Relaxed surfaces of GaCrB2O6 (R-3)

Miller indices refer to the conventional cell with roughly a = 4.6 Å, c = 14.2 Å. A slab's termination, or an adsorbate's site, needn't be the most stable one. Unless it was free, the lattice is the bulk crystal's, which may come from another functional.

A (10-14) slab with H2O added as an adsorbate (12 B, 6 Cr, 6 Ga, 2 H and 37 O atoms, net moment 18 μB), relaxed in r2SCAN with the first 20 atoms held:
63
Lattice="4.5766 7.1044 0 -4.5766 7.1044 0 0 0 21.1816" pbc="T T F"
O 0.718 1.449 5.932
O -0.835 5.021 5.919
O 0.717 8.553 5.932
O -0.834 12.126 5.918
O -1.391 2.39 6.575
B 0.012 2.369 6.608
O -3.281 5.905 6.59
B -0.103 5.889 6.643
O 1.295 5.905 6.59
O -1.392 9.495 6.574
B 0.011 9.473 6.607
B -0.102 12.992 6.645
Cr -2.371 7.707 6.735
Cr 2.205 7.707 6.735
Ga -2.246 4.189 6.816
Ga 2.331 4.191 6.816
O 0.675 3.304 7.437
O 0.674 10.407 7.437
O -0.726 6.797 7.514
O 3.85 6.797 7.514
O -2.986 7.994 8.531
O 1.6 7.984 8.544
O -1.61 4.435 8.611
O -1.612 11.533 8.62
O -0.912 1.763 9.342
Ga 0.003 7.111 9.339
Ga 4.559 7.099 9.308
B -2.281 8.878 9.31
O -0.915 8.888 9.325
B 2.294 8.881 9.335
Cr 0.018 10.657 9.339
O 0.906 12.441 9.342
Cr -0.015 3.561 9.363
B -2.303 5.343 9.364
O 0.903 5.33 9.383
B 2.267 5.324 9.383
O 1.592 2.646 10.111
O -1.608 6.263 10.108
O 1.608 9.778 10.104
O 2.962 6.215 10.166
O -3.864 7.36 11.13
O -0.7 3.806 11.195
O 0.71 7.441 11.167
O -0.65 10.947 11.227
Ga -2.273 10.059 11.842
Cr -2.161 6.516 11.913
B 0.018 1.028 12.005
Cr 2.287 6.418 11.954
B 0.112 8.365 12.033
Ga 2.297 10.067 11.971
O 3.236 8.188 12.093
O -1.3 8.38 12.088
B -0.003 11.877 12.074
O 1.392 11.876 12.127
B -0.15 4.54 12.349
O 1.344 4.555 12.313
O -0.679 5.791 12.706
O 0.825 1.834 12.836
O 0.845 9.212 12.781
O -0.757 12.749 12.769
H 0.222 2.446 13.37
O -0.804 3.546 13.469
H -1.066 4.067 14.233

A (10-14) slab with H2O added as an adsorbate (12 B, 6 Cr, 6 Ga, 2 H and 37 O atoms, net moment 18 μB), relaxed in r2SCAN with the first 20 atoms held:
63
Lattice="4.5766 7.1044 0 -4.5766 7.1044 0 0 0 21.1816" pbc="T T F"
O 0.718 1.449 5.932
O -0.835 5.021 5.919
O 0.717 8.553 5.932
O -0.834 12.126 5.918
O -1.391 2.39 6.575
B 0.012 2.369 6.608
O -3.281 5.905 6.59
B -0.103 5.889 6.643
O 1.295 5.905 6.59
O -1.392 9.495 6.574
B 0.011 9.473 6.607
B -0.102 12.992 6.645
Cr -2.371 7.707 6.735
Cr 2.205 7.707 6.735
Ga -2.246 4.189 6.816
Ga 2.331 4.191 6.816
O 0.675 3.304 7.437
O 0.674 10.407 7.437
O -0.726 6.797 7.514
O 3.85 6.797 7.514
O -2.977 7.998 8.545
O 1.597 7.976 8.531
O -1.605 4.429 8.618
O -1.617 11.54 8.613
Ga 0.002 0.006 9.326
O -0.912 1.773 9.324
Ga -0.013 7.109 9.324
B -2.282 8.89 9.342
O -0.91 8.879 9.331
B 2.299 8.874 9.298
Cr -0.009 10.659 9.333
O 0.906 12.44 9.348
Cr 0.012 3.545 9.357
B -2.303 5.331 9.372
O 0.899 5.334 9.363
B 2.265 5.331 9.378
O 1.61 2.669 10.129
O -1.606 6.233 10.142
O 2.967 6.238 10.137
O 1.596 9.766 10.067
O -3.891 7.393 11.163
O 0.718 7.411 11.158
O -0.675 10.94 11.194
O -0.695 3.808 11.255
Ga 2.228 10.019 11.849
Cr -2.23 6.502 11.93
Cr 2.342 6.504 11.919
B 0.06 1.201 12.027
B 0.069 8.292 12.017
Ga -2.332 10.034 12.037
B -0.018 11.863 12.008
B -0.042 4.75 12.081
O 1.356 4.741 12.123
O -1.316 8.264 12.068
O 3.23 8.298 12.071
O 1.378 11.817 12.102
O -0.73 12.757 12.742
O 0.772 2.044 12.777
O -0.754 5.664 12.76
O 0.785 9.176 12.772
H -0.544 9.924 13.717
O -1.436 10.343 13.836
H -1.27 11.303 13.902

A (10-14) slab with H2O added as an adsorbate (12 B, 6 Cr, 6 Ga, 2 H and 37 O atoms, net moment 18 μB), relaxed in r2SCAN with the first 20 atoms held:
63
Lattice="4.5766 7.1044 0 -4.5766 7.1044 0 0 0 21.1816" pbc="T T F"
O 0.718 1.449 5.932
O -0.835 5.021 5.919
O 0.717 8.553 5.932
O -0.834 12.126 5.918
O -1.391 2.39 6.575
B 0.012 2.369 6.608
O -3.281 5.905 6.59
B -0.103 5.889 6.643
O 1.295 5.905 6.59
O -1.392 9.495 6.574
B 0.011 9.473 6.607
B -0.102 12.992 6.645
Cr -2.371 7.707 6.735
Cr 2.205 7.707 6.735
Ga -2.246 4.189 6.816
Ga 2.331 4.191 6.816
O 0.675 3.304 7.437
O 0.674 10.407 7.437
O -0.726 6.797 7.514
O 3.85 6.797 7.514
O -2.977 7.978 8.531
O 1.593 7.965 8.535
O -1.613 4.44 8.619
O -1.609 11.547 8.617
O -0.914 1.769 9.32
Cr -0.009 3.555 9.335
Ga -4.574 7.104 9.335
B -2.276 8.875 9.299
O -0.909 8.88 9.324
B 2.295 8.868 9.297
Cr 0.001 10.663 9.332
B -2.295 5.35 9.392
O 0.903 5.334 9.363
B 2.269 5.337 9.383
Ga -0.024 7.096 9.352
O 0.908 12.444 9.362
O 1.6 2.668 10.062
O 1.599 9.768 10.061
O -1.6 6.241 10.162
O 2.972 6.233 10.157
O -0.682 3.797 11.24
O -3.87 7.432 11.163
O 0.716 7.417 11.188
O -0.69 10.917 11.233
Ga -2.336 10.025 11.849
Cr 2.348 6.502 11.942
Ga 2.233 10.032 11.853
B 0.076 1.24 12.004
Cr -2.235 6.507 12.033
B -0.018 4.735 12.07
O 1.391 4.713 12.095
O -1.304 8.336 12.11
B 0.092 8.337 12.051
O 3.261 8.306 12.094
B -0.02 11.824 12.069
O 1.374 11.805 12.089
O 0.804 2.104 12.761
O -0.703 5.643 12.764
O 0.832 9.203 12.772
O -0.721 12.739 12.784
H -3.956 6.383 13.773
O -3.067 6.805 13.865
H -3.234 7.766 13.925

A (10-14) slab with NH3 added as an adsorbate (12 B, 6 Cr, 6 Ga, 3 H, 1 N and 36 O atoms, net moment 18 μB), relaxed in r2SCAN with the first 20 atoms held:
64
Lattice="4.5766 7.1044 0 -4.5766 7.1044 0 0 0 21.1816" pbc="T T F"
O 0.718 1.449 5.932
O -0.835 5.021 5.919
O 0.717 8.553 5.932
O -0.834 12.126 5.918
O -1.391 2.39 6.575
B 0.012 2.369 6.608
O -3.281 5.905 6.59
B -0.103 5.889 6.643
O 1.295 5.905 6.59
O -1.392 9.495 6.574
B 0.011 9.473 6.607
B -0.102 12.992 6.645
Cr -2.371 7.707 6.735
Cr 2.205 7.707 6.735
Ga -2.246 4.189 6.816
Ga 2.331 4.191 6.816
O 0.675 3.304 7.437
O 0.674 10.407 7.437
O -0.726 6.797 7.514
O 3.85 6.797 7.514
O -2.984 7.967 8.536
O 1.598 7.976 8.531
O -1.609 4.442 8.616
O -1.614 11.544 8.619
O -0.911 1.777 9.321
Cr 0.001 3.56 9.332
Ga 0.005 7.103 9.343
B -2.282 8.867 9.299
O -0.914 8.873 9.325
B 2.3 8.874 9.298
Cr -0.01 10.661 9.334
B -2.307 5.339 9.379
O 0.909 5.341 9.367
B 2.284 5.353 9.393
Ga 4.55 7.096 9.351
O 0.904 12.44 9.36
O 1.599 2.663 10.063
O 1.598 9.772 10.059
O -1.605 6.236 10.153
O 2.975 6.246 10.159
O -0.686 3.807 11.231
O -3.864 7.42 11.188
O 0.709 7.427 11.184
O -0.688 10.913 11.238
Ga 2.238 10.028 11.842
Cr -2.226 6.503 11.939
Ga -2.344 10.03 11.852
Cr 2.339 6.514 12.047
B 0.082 8.345 12.025
B 0.092 1.234 12.052
B -0.026 4.722 12.071
O 1.37 4.697 12.11
O -1.313 8.309 12.107
O 3.275 8.34 12.114
B -0.02 11.838 12.073
O 1.388 11.821 12.089
O 0.835 2.093 12.783
O -0.744 5.624 12.777
O 0.803 9.228 12.758
O -0.703 12.733 12.793
H 0.739 6.346 14.044
N 1.66 6.783 13.979
H 1.575 7.77 14.2
H 2.309 6.328 14.611

A (10-14) slab (12 B, 6 Cr, 6 Ga and 36 O atoms, net moment 18 μB), relaxed in r2SCAN with the first 20 atoms held:
60
Lattice="4.5766 7.1044 0 -4.5766 7.1044 0 0 0 21.1816" pbc="T T F"
O 0.718 1.449 5.932
O -0.835 5.021 5.919
O 0.717 8.553 5.932
O -0.834 12.126 5.918
O -1.391 2.39 6.575
B 0.012 2.369 6.608
O -3.281 5.905 6.59
B -0.103 5.889 6.643
O 1.295 5.905 6.59
O -1.392 9.495 6.574
B 0.011 9.473 6.607
B -0.102 12.992 6.645
Cr -2.371 7.707 6.735
Cr 2.205 7.707 6.735
Ga -2.246 4.189 6.816
Ga 2.331 4.191 6.816
O 0.675 3.304 7.437
O 0.674 10.407 7.437
O -0.726 6.797 7.514
O 3.85 6.797 7.514
O -2.979 7.976 8.532
O 1.597 7.976 8.532
O -1.612 4.439 8.617
O -1.612 11.543 8.617
O -0.911 1.773 9.321
Cr -0.005 3.554 9.341
Ga -0.005 7.106 9.341
Ga 4.571 7.106 9.34
B -2.279 8.875 9.3
O -0.911 8.877 9.321
B 2.298 8.876 9.3
Cr -0.005 10.658 9.341
B -2.308 5.337 9.381
O 0.902 5.336 9.359
B 2.269 5.337 9.381
O 0.902 12.44 9.36
O 1.602 2.669 10.064
O -1.607 6.238 10.148
O 2.969 6.238 10.149
O 1.602 9.773 10.064
O -0.684 3.806 11.243
O -3.861 7.415 11.168
O 0.716 7.416 11.168
O -0.684 10.91 11.243
Cr -2.215 6.505 11.946
Cr 2.362 6.505 11.946
Ga -2.34 10.023 11.865
Ga 2.236 10.023 11.865
B 0.092 1.22 12.037
B 0.092 8.325 12.037
B -0.021 4.74 12.073
O 1.382 4.718 12.106
O -1.306 8.307 12.091
O 3.271 8.307 12.092
B -0.021 11.844 12.073
O 1.382 11.823 12.107
O -0.728 5.659 12.749
O 0.824 2.088 12.762
O 0.824 9.193 12.762
O -0.728 12.763 12.75
